Relaxed structures from a DFT study of these cases:
- an O vacancy near the interface of amorphous HfO2 on amorphous In3GaZn2O8
- an O vacancy with added N near the interface of amorphous HfO2 on amorphous In3GaZn2O8

They can include metastable forms and reference structures, such as a clean host or a free molecule. Learned potentials proposed many of the starting structures, and made any amorphous part.

A periodic cell (Ga10Hf40In30NO159Zn20, net moment 1 μB), relaxed in r2SCAN:
260
Lattice="11 0 0 0 11 0 0 0 26.6804" pbc="T T T"
O 4.347 5.729 0.329
In 1.725 9.249 0.272
O 5.065 10.999 0.52
Ga 0.841 4.075 0.744
O 3.473 8.253 0.732
O 10.513 5.388 0.915
In 9.627 1.827 0.954
Zn 5.064 1.869 1.075
O 0.403 7.78 1.131
O 6.997 5.292 1.435
Zn 6.907 7.388 1.429
O 7.424 9.642 1.483
O 8.855 7.333 1.596
In 9.624 9.38 1.802
O 0.579 2.609 1.916
O 0.712 10.198 1.925
In 1.873 0.946 2.012
O 1.94 5.036 1.996
In 4.86 9.497 1.965
In 3.66 6.492 2.109
Zn 7.223 0.407 2.269
In 8.881 5.256 2.335
O 3.566 2.155 2.411
Ga 0.733 6.448 2.407
O 9.239 0.398 2.484
O 6.412 2.259 2.517
Zn 5.925 4.107 2.468
O 9.134 3.19 2.761
O 5.384 7.598 2.767
O 3.134 10.402 2.958
Zn 3.022 3.786 3.307
O 2.121 7.321 3.301
O 4.594 5.009 3.476
O 5.797 10.695 3.544
O 10.515 5.897 3.67
In 1.56 9.229 3.743
Zn 4.271 0.865 3.813
O 10.28 9.077 3.902
Zn 7.75 2.41 3.965
In 10.983 3.4 3.975
O 0.695 1.283 4.25
O 7.892 5.617 4.231
In 9.961 0.12 4.521
In 5.769 6.572 4.665
In 9.243 7.364 4.675
O 1.857 3.895 4.821
O 7.284 8.083 4.887
O 8.021 0.676 4.951
In 6.646 9.935 5.33
O 3.513 1.365 5.459
O 9.791 3.657 5.644
O 7.053 3.078 5.67
O 3.856 6.891 5.725
Ga 8.082 4.64 5.843
O 1.868 9.2 5.807
In 1.548 1.281 6.213
In 2.614 5.246 6.226
O 6.308 5.477 6.348
O 4.746 9.706 6.343
O 10.701 0.072 6.521
O 9.893 7.965 6.548
Ga 3.389 8.44 6.593
Ga 4.251 0.42 6.872
Zn 5.489 3.572 6.854
In 7.63 1.424 6.966
Zn 0.314 9.197 6.973
O 7.471 10.35 7.21
O 5.566 1.56 7.41
O 8.805 5.347 7.428
O 1 5.562 7.446
O 3.811 4.192 7.502
In 10.554 4.008 7.674
O 2.713 0.343 7.85
O 0.853 2.313 7.924
Ga 9.134 7.089 7.933
O 9.076 2.327 8.089
Zn 6.434 6.036 8.149
O 2.954 8.088 8.389
In 10.329 0.59 8.568
O 7.535 7.578 8.743
O 6.352 4.047 8.78
O 0.52 9.755 8.866
Zn 1.415 6.71 8.971
In 7.036 9.697 9.108
O 10.399 7.034 9.277
Zn 5.414 1.306 9.421
Zn 2.099 2.031 9.385
In 2.638 9.913 9.475
In 4.346 4.439 9.552
O 4.935 10.38 9.594
O 7.283 1.154 9.703
O 9.077 10.034 9.732
In 8.018 3.344 9.765
O 10.03 4.255 9.796
O 5.324 6.395 9.757
O 3.987 2.436 9.89
O 2.673 5.644 10.176
Ga 10.52 8.794 10.267
O 10.437 1.234 10.517
O 2.293 0.505 10.736
In 3.75 7.343 10.719
O 1.33 7.944 10.722
Ga 9.787 5.918 10.785
In 6.989 7.064 11.035
O 1.643 2.998 11.176
O 7.985 5.263 11.16
O 6.607 9.09 11.15
In 8.551 0.567 11.262
O 9.152 7.668 11.329
In 10.602 3.065 11.631
O 3.503 9.163 11.591
Ga 5.122 10.135 11.579
O 8.479 2.694 11.768
Zn 0.754 0.391 11.854
In 3.556 1.943 11.943
O 4.045 4.088 12.065
In 2.044 4.842 12.062
O 10.904 5.273 12.145
O 10.823 9.685 12.057
O 5.425 0.898 12.226
O 5.245 6.815 12.461
In 1.366 8.343 12.791
Zn 8.078 4.243 12.924
O 8.066 10.678 13.038
In 9.126 8.786 13.109
O 10.796 1.502 13.157
Ga 4.962 5.149 13.219
O 2.282 6.487 13.42
O 2.602 0.987 13.563
O 6.372 4.135 13.747
O 5.196 9.859 13.664
O 1.231 3.892 13.926
O 10.686 7.566 13.915
Zn 5.811 8.027 13.95
O 7.67 7.643 13.997
Hf 6.357 0.424 14.213
N 9.295 4.515 14.378
Hf 0.113 5.651 14.377
Zn 3.38 10.37 14.353
Zn 9.777 0.703 14.693
Hf 1.186 2.031 14.682
O 2.255 8.774 14.697
O 4.323 5.322 14.976
O 5.205 1.945 15.066
O 8.068 0.44 15.397
Hf 3.119 6.97 15.383
O 0.474 10.927 15.371
Zn 8.291 6.745 15.539
O 10.433 2.398 15.683
Hf 5.836 3.915 15.731
O 4.885 7.985 15.666
O 1.524 5.843 15.958
O 2.457 2.403 16.223
O 9.994 5.973 16.207
O 5.837 10.777 16.17
O 3.104 10.753 16.298
O 7.483 2.815 16.382
Hf 9.28 3.863 16.436
O 6.958 5.47 16.357
Hf 1.365 9.746 16.666
Hf 4.34 1.243 16.832
O 7.643 7.966 17.021
Hf 5.801 8.947 17.19
Hf 7.783 0.939 17.321
O 4.679 3.423 17.317
O 2.5 7.845 17.316
O 10.794 8.301 17.381
O 0.122 4.129 17.617
Hf 0.641 6.444 17.708
O 9.478 10.701 17.659
Hf 2.004 3.34 17.909
O 8.623 4.676 18.222
O 5.935 1.287 18.311
O 9.227 2.087 18.271
Hf 7.079 6.03 18.329
Hf 9.031 8.827 18.33
O 5.3 7.399 18.418
O 4.486 9.907 18.528
O 7.218 10.038 18.517
O 1.286 10.682 18.473
O 3.359 1.914 18.673
O 2.184 5.185 18.756
O 0.887 2.145 19.123
Hf 10.479 0.573 19.234
O 5.974 4.836 19.338
Hf 5.236 3.019 19.427
Hf 10.035 3.686 19.446
Hf 3.592 8.152 19.355
O 10.668 5.876 19.526
O 8.337 7.205 19.484
O 1.465 7.714 19.737
O 10.006 9.495 19.997
Hf 5.899 10.708 20.035
Hf 2.5 0.678 20.074
O 6.819 2.449 20.501
O 4.511 1.041 20.723
O 9.82 1.945 20.721
O 8.706 4.513 20.747
Hf 1.518 5.78 20.664
O 3.614 6.602 20.673
O 2.714 9.705 20.725
O 5.091 9.05 20.917
O 0.639 0.188 21.006
O 4.285 3.697 21.134
O 0.48 3.994 21.051
Hf 9.283 6.362 21.144
Hf 0.698 9.079 21.191
O 7.333 10.674 21.388
O 2.298 1.927 21.709
O 0.092 6.985 21.896
Hf 7.48 3.48 21.997
Hf 0.318 2.143 22.084
O 8.018 7.625 22.096
Hf 4.397 5.495 22.211
O 6.41 5.205 22.388
Hf 4.146 2.147 22.643
O 2.259 5.636 22.552
Hf 3.906 9.131 22.583
Hf 8.2 9.539 22.671
O 1.959 8.565 22.821
O 10.216 9.409 22.799
O 4.191 0.028 23.115
O 8.857 5.38 23.098
O 6.184 2.356 23.259
O 8.888 2.615 23.285
O 4.803 7.367 23.282
O 4.034 4.052 23.62
O 0.606 0.668 23.733
O 0.436 3.244 23.82
Hf 7.256 6.592 23.808
Hf 1.349 6.872 23.835
O 7.27 8.654 24.274
O 8.612 10.926 24.266
Hf 9.727 4.199 24.541
O 3.212 1.834 24.557
Hf 7.516 1.71 24.69
Hf 10.506 10.247 24.696
O 6.13 0.188 24.93
O 10.928 5.907 24.91
O 3.74 9.195 24.863
O 5.756 5.786 25.001
O 2.8 6.303 25.063
O 0.584 8.502 25.247
Hf 4.123 0.115 25.261
Hf 1.178 1.887 25.276
O 8.054 3.509 25.508
O 8.393 6.277 25.51
Hf 3.869 4.304 25.591
Hf 4.485 7.377 25.592
Hf 7.28 9.888 26.085
O 10.844 0.56 26.212
O 10.605 3.119 26.202
O 9.289 9.146 26.226
O 5.305 3.131 26.339
O 2.176 3.506 26.285
Zn 6.764 4.689 26.308
Hf 10.029 7.109 26.357
O 2.386 0.308 26.517
O 6.039 8.285 26.568
O 7.923 0.959 26.656

A periodic cell (Ga10Hf40In30NO159Zn20, charge +2, net moment 1 μB), relaxed in r2SCAN:
260
Lattice="11 0 0 0 11 0 0 0 26.6804" pbc="T T T"
O 7.912 0.951 0.011
In 1.726 9.246 0.286
O 4.367 5.725 0.353
O 5.074 0.001 0.536
Ga 0.847 4.077 0.748
O 3.473 8.248 0.747
O 10.514 5.386 0.934
In 9.637 1.828 0.958
Zn 5.038 1.875 1.074
O 0.401 7.78 1.15
O 7.001 5.301 1.442
Zn 6.916 7.395 1.447
O 7.438 9.622 1.491
O 8.858 7.331 1.634
In 9.639 9.381 1.808
O 0.574 2.611 1.921
O 0.715 10.197 1.941
In 1.87 0.944 2.023
O 1.94 5.031 2.011
In 4.847 9.491 1.969
In 3.656 6.492 2.121
Zn 7.209 0.426 2.174
In 8.877 5.244 2.346
O 3.558 2.158 2.409
Zn 5.91 4.112 2.443
Ga 0.729 6.441 2.422
O 9.223 0.398 2.486
O 6.39 2.26 2.532
O 9.122 3.182 2.782
O 5.387 7.598 2.779
O 3.138 10.402 2.975
Zn 3.019 3.782 3.311
O 2.117 7.307 3.326
O 4.595 5.003 3.494
O 5.817 10.703 3.513
O 10.506 5.882 3.684
Zn 4.29 0.872 3.798
In 1.566 9.223 3.754
O 10.277 9.082 3.91
Zn 7.728 2.37 3.961
In 10.989 3.398 3.96
O 0.696 1.284 4.24
O 7.878 5.604 4.256
In 9.96 0.125 4.517
In 5.769 6.553 4.658
In 9.242 7.369 4.666
O 1.86 3.877 4.838
O 8.021 0.679 4.975
O 7.272 8.048 4.95
In 6.641 9.927 5.295
O 3.529 1.398 5.439
O 9.816 3.647 5.649
O 7.074 3.067 5.705
O 3.884 6.891 5.744
Ga 8.139 4.609 5.828
O 1.882 9.184 5.816
In 1.558 1.312 6.19
In 2.633 5.254 6.197
O 4.742 9.726 6.32
O 6.271 5.414 6.369
O 10.715 0.077 6.514
O 9.918 7.955 6.535
Ga 3.408 8.445 6.599
Ga 4.251 0.437 6.842
Zn 5.527 3.571 6.829
In 7.642 1.383 7.001
Zn 0.322 9.2 6.962
O 7.422 10.328 7.196
O 5.555 1.607 7.39
O 8.798 5.349 7.413
O 3.869 4.201 7.48
O 1.045 5.542 7.458
In 10.569 4.01 7.676
O 2.719 0.368 7.828
O 0.867 2.326 7.914
Ga 9.137 7.099 7.914
O 9.098 2.325 8.074
Zn 6.473 6.02 8.171
O 2.989 8.094 8.409
In 10.363 0.588 8.554
O 7.537 7.568 8.715
O 6.362 4.037 8.766
O 0.538 9.748 8.862
Zn 1.409 6.708 8.979
In 7.024 9.659 9.093
O 10.394 7.021 9.262
Zn 5.41 1.299 9.415
Zn 2.104 2.053 9.377
In 2.648 9.948 9.448
O 7.283 1.114 9.629
In 4.381 4.441 9.576
O 4.923 10.384 9.582
In 8.03 3.321 9.723
O 9.079 10.011 9.697
O 10.019 4.256 9.787
O 5.364 6.382 9.777
O 3.996 2.443 9.877
O 2.699 5.645 10.15
Ga 10.522 8.784 10.252
O 10.431 1.221 10.503
In 3.76 7.377 10.636
O 2.296 0.525 10.727
O 1.309 7.904 10.717
Ga 9.77 5.918 10.776
In 6.979 7.057 11.13
O 6.585 9.09 11.137
In 8.535 0.518 11.216
O 1.64 3.016 11.154
O 7.977 5.245 11.177
O 9.14 7.665 11.313
In 10.593 3.058 11.603
O 3.481 9.168 11.57
Ga 5.104 10.144 11.571
O 8.451 2.633 11.703
Zn 0.749 0.386 11.828
In 3.554 1.953 11.932
In 2.058 4.858 12.031
O 10.823 9.684 12.037
O 4.064 4.091 12.056
O 10.91 5.274 12.122
O 5.433 0.913 12.207
O 5.176 6.83 12.463
In 1.366 8.345 12.774
Zn 7.955 4.113 12.852
O 8.077 10.68 13.035
O 10.82 1.522 13.134
In 9.124 8.781 13.101
Ga 4.915 5.175 13.241
O 2.236 6.484 13.445
O 2.612 1.002 13.558
O 5.17 9.888 13.652
O 6.36 4.217 13.803
O 1.331 3.916 13.915
O 7.598 7.615 13.871
O 10.675 7.567 13.888
Zn 5.746 8.056 13.931
N 9.474 4.299 14.048
Hf 6.346 0.445 14.206
Hf 0.15 5.653 14.336
Zn 3.363 10.378 14.351
Zn 9.76 0.757 14.636
Hf 1.214 2.063 14.653
O 2.223 8.792 14.704
O 4.263 5.324 14.994
O 5.191 1.958 15.08
O 0.453 0.007 15.401
O 8.064 0.5 15.38
Hf 3.086 6.992 15.398
Zn 8.1 6.756 15.476
O 10.395 2.52 15.574
O 4.863 7.995 15.668
Hf 5.765 3.93 15.772
O 9.741 5.782 15.879
O 1.429 5.943 15.994
O 2.434 2.385 16.237
O 5.843 10.782 16.159
O 3.096 10.74 16.299
O 7.452 2.852 16.384
O 6.872 5.481 16.413
Hf 9.237 3.866 16.527
Hf 1.337 9.785 16.654
Hf 4.323 1.231 16.848
O 7.636 7.984 16.995
Hf 5.791 8.963 17.19
Hf 7.775 0.946 17.312
O 4.61 3.437 17.347
O 2.53 7.849 17.351
O 10.783 8.252 17.367
O 0.132 4.173 17.619
O 9.469 10.713 17.664
Hf 2.015 3.344 17.919
Hf 0.808 6.537 17.861
O 9.257 2.14 18.197
O 5.931 1.301 18.3
O 8.644 4.723 18.251
Hf 9.026 8.822 18.327
Hf 7.05 6.053 18.369
O 5.324 7.415 18.447
O 4.492 9.924 18.531
O 7.216 10.048 18.51
O 1.275 10.692 18.467
O 3.35 1.891 18.68
O 2.234 5.174 18.811
O 0.884 2.163 19.122
Hf 10.484 0.582 19.227
O 5.982 4.819 19.361
Hf 3.635 8.167 19.41
Hf 5.219 3.011 19.451
Hf 10.073 3.709 19.468
O 8.344 7.219 19.492
O 10.7 5.885 19.566
O 1.492 7.687 19.722
O 10.031 9.481 19.979
Hf 5.909 10.726 20.042
Hf 2.499 0.676 20.096
O 6.817 2.421 20.495
O 4.509 1.045 20.732
O 9.818 1.955 20.698
Hf 1.541 5.756 20.735
O 3.626 6.615 20.728
O 2.703 9.703 20.734
O 8.725 4.514 20.764
O 5.085 9.061 20.919
O 0.627 0.188 21.007
O 0.498 3.984 21.075
O 4.284 3.697 21.158
Hf 9.294 6.368 21.165
Hf 0.694 9.081 21.209
O 7.344 10.666 21.389
O 2.291 1.918 21.729
O 0.115 6.986 21.914
Hf 7.487 3.459 21.987
Hf 0.305 2.123 22.103
O 8.02 7.627 22.105
Hf 4.421 5.49 22.254
O 6.431 5.19 22.399
O 2.274 5.627 22.606
Hf 3.91 9.125 22.608
Hf 4.144 2.143 22.664
Hf 8.202 9.538 22.683
O 1.964 8.565 22.835
O 10.219 9.413 22.8
O 4.197 0.023 23.126
O 8.884 5.398 23.113
O 6.194 2.345 23.26
O 8.899 2.608 23.28
O 4.822 7.369 23.301
O 4.051 4.041 23.647
O 0.605 0.662 23.741
O 0.445 3.236 23.827
Hf 7.27 6.586 23.82
Hf 1.359 6.88 23.874
O 7.279 8.646 24.288
O 8.614 10.921 24.286
Hf 9.74 4.193 24.544
O 3.215 1.823 24.57
Hf 7.515 1.707 24.697
Hf 10.51 10.243 24.71
O 6.135 0.182 24.942
O 10.937 5.902 24.933
O 3.748 9.188 24.874
O 5.761 5.782 25.009
O 2.809 6.305 25.098
Hf 4.128 0.108 25.274
Hf 1.186 1.884 25.286
O 0.59 8.498 25.261
O 8.066 3.498 25.512
O 8.393 6.27 25.532
Hf 3.879 4.305 25.616
Hf 4.497 7.373 25.607
Hf 7.289 9.874 26.08
O 10.847 0.557 26.222
O 10.614 3.12 26.209
O 9.296 9.137 26.238
O 2.186 3.499 26.299
Zn 6.788 4.695 26.31
O 5.322 3.133 26.351
Hf 10.031 7.1 26.374
O 2.39 0.3 26.53
O 6.044 8.288 26.587

A periodic cell (Ga10Hf40In30NO159Zn20, charge +4, net moment 1 μB), relaxed in r2SCAN:
260
Lattice="11 0 0 0 11 0 0 0 26.6804" pbc="T T T"
In 1.759 9.24 0.32
O 4.386 5.705 0.357
O 5.122 10.958 0.523
Ga 0.848 4.07 0.766
O 3.505 8.228 0.754
O 10.52 5.37 0.911
In 9.633 1.815 0.971
Zn 5.093 1.836 1.082
O 0.439 7.753 1.147
O 7.011 5.265 1.438
Zn 6.929 7.361 1.457
O 7.459 9.636 1.505
O 8.879 7.318 1.588
In 9.649 9.369 1.822
O 0.58 2.601 1.916
O 1.954 5.014 2.027
In 4.88 9.473 1.992
O 0.732 10.175 1.952
In 1.866 0.937 2.072
In 3.683 6.465 2.138
Zn 7.251 0.376 2.333
In 8.896 5.244 2.331
O 3.576 2.141 2.392
Ga 0.765 6.437 2.436
O 9.266 0.386 2.492
O 6.405 2.224 2.54
Zn 5.936 4.085 2.481
O 9.14 3.18 2.752
O 5.412 7.574 2.785
O 3.159 10.386 2.968
Zn 3.036 3.752 3.318
O 2.152 7.294 3.344
O 4.603 4.98 3.506
O 5.817 10.659 3.57
O 10.54 5.861 3.679
Zn 4.323 0.874 3.773
In 1.6 9.21 3.77
Zn 7.777 2.397 3.945
In 10.983 3.41 3.95
O 10.315 9.058 3.917
O 0.722 1.279 4.219
O 7.92 5.615 4.226
In 10.002 0.107 4.518
In 5.805 6.553 4.662
In 9.277 7.351 4.68
O 8.052 0.652 4.931
O 1.863 3.803 4.858
O 7.317 8.052 4.938
In 6.681 9.907 5.341
O 3.549 1.385 5.413
O 7.08 3.071 5.638
O 9.808 3.648 5.642
Ga 8.107 4.634 5.827
O 3.903 6.872 5.755
O 1.923 9.178 5.836
In 1.587 1.418 6.161
In 2.628 5.246 6.162
O 6.332 5.45 6.34
O 4.787 9.702 6.395
O 10.773 0.102 6.509
O 9.932 7.983 6.55
Ga 3.442 8.423 6.597
Ga 4.271 0.435 6.805
Zn 5.498 3.562 6.759
In 7.661 1.422 6.906
Zn 0.348 9.221 6.95
O 7.522 10.355 7.21
O 5.598 1.554 7.377
O 3.805 4.13 7.421
O 8.823 5.357 7.426
O 1.032 5.562 7.415
In 10.574 4.025 7.636
O 2.76 0.449 7.841
O 0.862 2.34 7.934
Ga 9.16 7.105 7.914
O 9.092 2.314 8.068
Zn 6.508 6.042 8.119
O 3.003 8.103 8.429
In 10.364 0.602 8.526
O 6.38 4.052 8.742
O 7.568 7.588 8.758
Zn 1.423 6.695 8.924
O 0.564 9.766 8.879
In 7.055 9.698 9.082
Zn 5.416 1.317 9.342
Zn 2.178 2.062 9.322
O 10.43 7.031 9.265
In 4.386 4.484 9.405
In 2.682 9.991 9.387
O 4.939 10.389 9.635
O 7.274 1.14 9.71
In 8.036 3.297 9.688
O 5.343 6.436 9.717
O 9.101 10.018 9.724
O 10.036 4.245 9.793
O 4.041 2.499 9.889
O 2.723 5.616 10.127
Ga 10.543 8.783 10.231
O 10.414 1.221 10.502
In 3.725 7.413 10.577
O 2.36 0.522 10.731
Ga 9.791 5.905 10.745
O 1.375 7.874 10.729
In 6.969 7.092 11.014
O 7.96 5.272 11.101
In 8.527 0.505 11.229
O 1.656 2.966 11.202
O 6.672 9.148 11.192
O 9.167 7.636 11.297
In 10.603 3.048 11.568
Ga 5.142 10.159 11.578
Zn 0.747 0.366 11.711
O 3.541 9.148 11.685
O 8.483 2.668 11.755
In 3.631 1.955 11.89
In 2.083 4.834 11.965
O 10.845 9.67 12.034
O 10.931 5.257 12.131
O 4.015 4.043 12.241
O 5.511 0.932 12.265
O 5.161 6.796 12.446
Zn 7.726 4.168 12.672
In 1.409 8.371 12.743
O 10.882 1.491 13.146
In 9.126 8.701 13.069
O 8.242 10.694 13.135
Ga 4.888 5.197 13.316
O 2.176 6.43 13.488
O 2.764 0.967 13.557
O 5.266 9.926 13.706
O 7.567 7.593 13.835
Zn 5.714 8.065 13.845
O 6.377 4.294 13.935
O 10.687 7.574 13.913
O 1.176 3.831 14.032
Hf 6.361 0.539 14.234
N 9.252 4.356 14.161
Hf 0.288 5.689 14.246
Zn 9.691 0.547 14.364
Zn 3.458 10.281 14.353
Hf 1.369 1.892 14.55
O 9.349 3.184 14.68
O 2.188 8.809 14.683
O 5.159 1.962 15.146
O 4.175 5.343 15.06
O 9.374 5.329 15.27
O 8.102 0.796 15.385
Hf 3.052 7.042 15.441
O 0.377 0.213 15.469
Zn 7.772 6.71 15.456
O 4.839 8.024 15.635
Hf 5.629 3.941 15.877
O 1.284 6.062 16.022
O 2.409 2.284 16.224
O 5.942 10.811 16.204
O 3.086 10.696 16.273
O 6.679 5.529 16.505
O 7.23 2.872 16.68
Hf 1.281 9.86 16.681
Hf 9.084 3.67 16.798
Hf 4.283 1.175 16.917
O 7.623 7.985 16.987
Hf 5.759 8.962 17.193
Hf 7.669 0.862 17.342
O 2.536 7.924 17.348
O 4.428 3.44 17.406
O 0.073 3.864 17.429
O 10.762 8.299 17.351
O 9.417 10.735 17.696
Hf 2.032 3.294 17.892
Hf 0.895 6.695 17.948
O 8.751 5.002 18.086
O 9.209 2.146 18.2
O 5.863 1.259 18.371
Hf 6.99 6.123 18.437
Hf 8.996 8.829 18.357
O 5.321 7.445 18.479
O 4.482 9.944 18.509
O 7.181 10.018 18.534
O 1.231 10.723 18.458
O 3.303 1.815 18.691
O 2.152 5.137 18.766
O 0.88 2.18 19.182
Hf 10.455 0.58 19.284
O 6.004 4.78 19.336
Hf 5.198 2.996 19.512
Hf 10.207 3.733 19.526
O 10.746 5.878 19.522
O 8.332 7.259 19.535
Hf 3.663 8.226 19.503
O 1.536 7.715 19.733
O 10.046 9.494 19.97
Hf 5.89 10.747 20.087
Hf 2.467 0.721 20.192
O 6.813 2.417 20.508
O 8.692 4.519 20.607
O 9.809 2.004 20.699
O 3.638 6.578 20.699
O 4.486 1.065 20.772
Hf 1.579 5.763 20.763
O 2.676 9.744 20.766
O 5.049 9.069 20.929
O 0.58 0.199 21.046
O 0.487 4.016 21.119
O 4.248 3.708 21.163
Hf 9.304 6.345 21.179
Hf 0.676 9.094 21.274
O 7.348 10.635 21.39
O 2.259 1.939 21.802
O 0.136 6.986 21.869
Hf 7.554 3.462 21.989
O 8.066 7.603 22.13
Hf 0.253 2.112 22.203
Hf 4.444 5.503 22.289
O 6.452 5.179 22.378
O 2.291 5.638 22.618
Hf 4.156 2.164 22.712
Hf 3.901 9.139 22.683
Hf 8.204 9.522 22.716
O 10.231 9.392 22.815
O 1.968 8.567 22.853
O 8.901 5.311 23.026
O 4.19 0.043 23.147
O 6.231 2.356 23.224
O 8.984 2.58 23.255
O 4.817 7.367 23.286
O 4.078 4.053 23.663
O 0.595 0.667 23.763
Hf 7.299 6.561 23.834
O 0.487 3.255 23.86
Hf 1.391 6.876 23.924
O 7.275 8.624 24.295
O 8.639 10.907 24.267
O 3.241 1.845 24.604
Hf 9.757 4.205 24.576
Hf 7.546 1.683 24.683
Hf 10.515 10.227 24.756
O 6.151 0.183 24.923
O 10.962 5.897 24.925
O 3.781 9.184 24.881
O 5.788 5.785 25.008
O 2.832 6.298 25.115
Hf 4.146 0.115 25.304
Hf 1.2 1.872 25.328
O 0.614 8.491 25.278
O 8.045 3.507 25.442
O 8.466 6.209 25.467
Hf 3.878 4.283 25.642
Hf 4.53 7.364 25.643
Hf 7.285 9.892 26.124
O 10.869 0.531 26.247
O 10.601 3.094 26.206
O 9.297 9.128 26.232
O 2.178 3.498 26.312
Zn 6.767 4.642 26.322
O 5.322 3.108 26.353
Hf 10.055 7.101 26.388
O 2.41 0.293 26.534
O 7.947 0.959 26.64
O 6.074 8.268 26.601
